Relaxed structures from a DFT study of COOH adsorbed on Al/Sc-terminated Al3Sc(111)

They can include metastable forms and reference structures, such as a clean host or a free molecule. Learned potentials proposed many of the starting structures, and made any amorphous part.

A slab (Al48CHO2Sc16), relaxed in rev-vdW-DF2 with the first 32 atoms held:
68
Lattice="11.5808 0 0 -5.7904 10.0292 0 0 0 25" pbc="T T F"
Sc 0 0 6
Al 2.895 0 6
Sc 5.79 0 6
Al 8.686 0 6
Al -1.448 2.507 6
Al 1.448 2.507 6
Al 4.343 2.507 6
Al 7.238 2.507 6
Sc -2.895 5.015 6
Al 0 5.015 6
Sc 2.895 5.015 6
Al 5.79 5.015 6
Al -4.343 7.522 6
Al -1.448 7.522 6
Al 1.448 7.522 6
Al 4.343 7.522 6
Al 1.448 0.836 8.364
Al 4.343 0.836 8.364
Al 7.238 0.836 8.364
Al 10.133 0.836 8.364
Sc 0 3.343 8.364
Al 2.895 3.343 8.364
Sc 5.79 3.343 8.364
Al 8.686 3.343 8.364
Al -1.448 5.85 8.364
Al 1.448 5.85 8.364
Al 4.343 5.85 8.364
Al 7.238 5.85 8.364
Sc -2.895 8.358 8.364
Al 0 8.358 8.364
Sc 2.895 8.358 8.364
Al 5.79 8.358 8.364
Sc 8.691 1.67 10.708
Al 4.359 4.175 10.746
Sc 0.004 6.669 10.696
Sc 5.786 6.693 10.726
Al -4.352 9.173 10.731
Al -0.001 1.696 10.757
Sc 2.892 1.654 10.758
Al 5.798 1.678 10.783
Al -1.421 4.152 10.758
Al 1.415 4.152 10.769
Al 7.191 4.151 10.774
Al -2.898 6.707 10.758
Al 2.89 6.726 10.768
Al -1.473 9.176 10.838
Al 1.441 9.191 10.794
Al 4.291 9.173 10.766
Sc 8.677 4.996 13.045
Sc 5.77 10.027 13.036
Al 4.392 2.635 13.105
Sc 2.887 5.029 13.051
Al -1.474 7.42 13.133
Al -1.44 2.515 13.246
Al 1.408 2.51 13.243
Al 7.24 2.534 13.223
Al -0.011 4.973 13.247
Al 1.478 7.526 13.193
Al -4.318 7.551 13.237
Al 2.896 10.004 13.232
Sc 5.749 0.002 13.285
Al 5.79 5.018 13.261
Al 4.32 7.534 13.267
Al -2.976 10.015 13.256
C 3.936 0.296 15.033
O -0.669 9.983 15.321
O 3.192 0.812 16.027
H 3.759 0.86 16.833

A slab (Al48CHO2Sc16), relaxed in rev-vdW-DF2 with the first 32 atoms held:
68
Lattice="11.5808 0 0 -5.7904 10.0292 0 0 0 25" pbc="T T F"
Sc 0 0 6
Al 2.895 0 6
Sc 5.79 0 6
Al 8.686 0 6
Al -1.448 2.507 6
Al 1.448 2.507 6
Al 4.343 2.507 6
Al 7.238 2.507 6
Sc -2.895 5.015 6
Al 0 5.015 6
Sc 2.895 5.015 6
Al 5.79 5.015 6
Al -4.343 7.522 6
Al -1.448 7.522 6
Al 1.448 7.522 6
Al 4.343 7.522 6
Al 1.448 0.836 8.364
Al 4.343 0.836 8.364
Al 7.238 0.836 8.364
Al 10.133 0.836 8.364
Sc 0 3.343 8.364
Al 2.895 3.343 8.364
Sc 5.79 3.343 8.364
Al 8.686 3.343 8.364
Al -1.448 5.85 8.364
Al 1.448 5.85 8.364
Al 4.343 5.85 8.364
Al 7.238 5.85 8.364
Sc -2.895 8.358 8.364
Al 0 8.358 8.364
Sc 2.895 8.358 8.364
Al 5.79 8.358 8.364
Sc 2.891 1.684 10.709
Sc 8.674 1.694 10.701
Al -2.867 6.678 10.708
Sc 0.009 6.691 10.748
Al 2.881 6.697 10.724
Al -0.011 1.684 10.787
Al 5.781 1.723 10.76
Al -1.412 4.156 10.752
Al 1.41 4.153 10.761
Al 4.362 4.176 10.755
Al 7.207 4.174 10.758
Sc 5.792 6.706 10.777
Al -4.323 9.196 10.781
Al -1.477 9.181 10.77
Al 1.464 9.195 10.76
Al 4.298 9.183 10.814
Sc 5.781 0.022 13.042
Sc -2.867 4.991 13.031
Sc 2.878 5.008 13.034
Al -4.133 7.513 13.136
Sc 5.775 9.994 13.142
Al 2.924 0.051 13.187
Al 8.611 0.052 13.17
Al -1.429 2.513 13.242
Al 4.359 2.539 13.246
Al 7.208 2.536 13.25
Al 5.776 4.982 13.201
Al -1.418 7.521 13.247
Al 4.221 7.49 13.234
Al 1.426 2.517 13.258
Al -0.003 4.973 13.251
Al 1.476 7.565 13.257
O 5.177 8.362 14.658
C 6.48 8.137 14.77
H -3.706 8.238 16.042
O -4.679 8.354 16.03

A slab (Al48CHO2Sc16), relaxed in rev-vdW-DF2 with the first 32 atoms held:
68
Lattice="11.5808 0 0 -5.7904 10.0292 0 0 0 25" pbc="T T F"
Sc 0 0 6
Al 2.895 0 6
Sc 5.79 0 6
Al 8.686 0 6
Al -1.448 2.507 6
Al 1.448 2.507 6
Al 4.343 2.507 6
Al 7.238 2.507 6
Sc -2.895 5.015 6
Al 0 5.015 6
Sc 2.895 5.015 6
Al 5.79 5.015 6
Al -4.343 7.522 6
Al -1.448 7.522 6
Al 1.448 7.522 6
Al 4.343 7.522 6
Al 1.448 0.836 8.364
Al 4.343 0.836 8.364
Al 7.238 0.836 8.364
Al 10.133 0.836 8.364
Sc 0 3.343 8.364
Al 2.895 3.343 8.364
Sc 5.79 3.343 8.364
Al 8.686 3.343 8.364
Al -1.448 5.85 8.364
Al 1.448 5.85 8.364
Al 4.343 5.85 8.364
Al 7.238 5.85 8.364
Sc -2.895 8.358 8.364
Al 0 8.358 8.364
Sc 2.895 8.358 8.364
Al 5.79 8.358 8.364
Sc 2.903 1.676 10.723
Sc 8.68 1.671 10.737
Al -1.427 4.171 10.747
Sc -0.002 6.684 10.721
Al 2.872 6.689 10.726
Al -4.333 9.199 10.747
Al 1.427 9.175 10.729
Al 0.003 1.679 10.757
Al 5.786 1.707 10.763
Al 1.401 4.141 10.767
Al 4.368 4.173 10.765
Al 7.205 4.165 10.779
Al -2.889 6.706 10.752
Sc 5.786 6.703 10.767
Al -1.498 9.171 10.77
Al 4.283 9.163 10.82
Sc 5.757 0.004 13.042
Sc 2.883 4.995 13.039
Al 8.551 0.098 13.14
Al -1.366 2.581 13.139
Sc -2.871 5.01 13.057
Al -4.19 7.521 13.127
Sc 5.784 9.99 13.1
Al 0.009 4.997 13.249
Al 4.307 7.398 13.249
Al 1.476 7.525 13.192
Al -2.896 10.003 13.244
Al 1.443 2.508 13.263
Al 4.35 2.524 13.27
Al 7.193 2.534 13.26
Al 5.787 4.984 13.283
Al -1.424 7.516 13.275
O 4.73 8.67 14.626
C 3.906 9.715 14.731
O 9.707 0.179 15.986
H 9.144 0.979 16.002

A slab (Al48CHO2Sc16), relaxed in rev-vdW-DF2 with the first 32 atoms held:
68
Lattice="11.5808 0 0 -5.7904 10.0292 0 0 0 25" pbc="T T F"
Sc 0 0 6
Al 2.895 0 6
Sc 5.79 0 6
Al 8.686 0 6
Al -1.448 2.507 6
Al 1.448 2.507 6
Al 4.343 2.507 6
Al 7.238 2.507 6
Sc -2.895 5.015 6
Al 0 5.015 6
Sc 2.895 5.015 6
Al 5.79 5.015 6
Al -4.343 7.522 6
Al -1.448 7.522 6
Al 1.448 7.522 6
Al 4.343 7.522 6
Al 1.448 0.836 8.364
Al 4.343 0.836 8.364
Al 7.238 0.836 8.364
Al 10.133 0.836 8.364
Sc 0 3.343 8.364
Al 2.895 3.343 8.364
Sc 5.79 3.343 8.364
Al 8.686 3.343 8.364
Al -1.448 5.85 8.364
Al 1.448 5.85 8.364
Al 4.343 5.85 8.364
Al 7.238 5.85 8.364
Sc -2.895 8.358 8.364
Al 0 8.358 8.364
Sc 2.895 8.358 8.364
Al 5.79 8.358 8.364
Al 0.019 1.684 10.734
Sc 2.89 1.67 10.723
Al 5.781 1.697 10.747
Sc 8.694 1.684 10.74
Sc 0.009 6.706 10.699
Sc 5.788 6.696 10.709
Al -1.429 4.175 10.825
Al 1.425 4.17 10.763
Al 4.382 4.16 10.77
Al 7.227 4.185 10.789
Al -2.893 6.69 10.805
Al 2.901 6.729 10.765
Al -4.309 9.169 10.764
Al -1.485 9.177 10.769
Al 1.479 9.188 10.763
Al 4.319 9.187 10.764
Sc -5.781 10.02 13.044
Al 7.104 2.475 13.104
Al 0.092 5.028 13.125
Sc 2.915 5.016 13.051
Sc -0.009 10.017 13.052
Al -1.388 2.471 13.215
Al 1.429 2.514 13.246
Al 5.765 4.995 13.206
Al -4.32 7.548 13.234
Al -1.458 7.55 13.207
Al 2.909 10.004 13.236
Al 4.339 2.514 13.254
Sc -2.864 4.963 13.303
Al 1.48 7.547 13.261
Al 4.343 7.527 13.262
Al -2.901 9.998 13.257
C 9.314 3.271 15.012
O -2.544 4.46 15.328
H 9.45 1.492 15.649
O 9.233 2.383 16.017
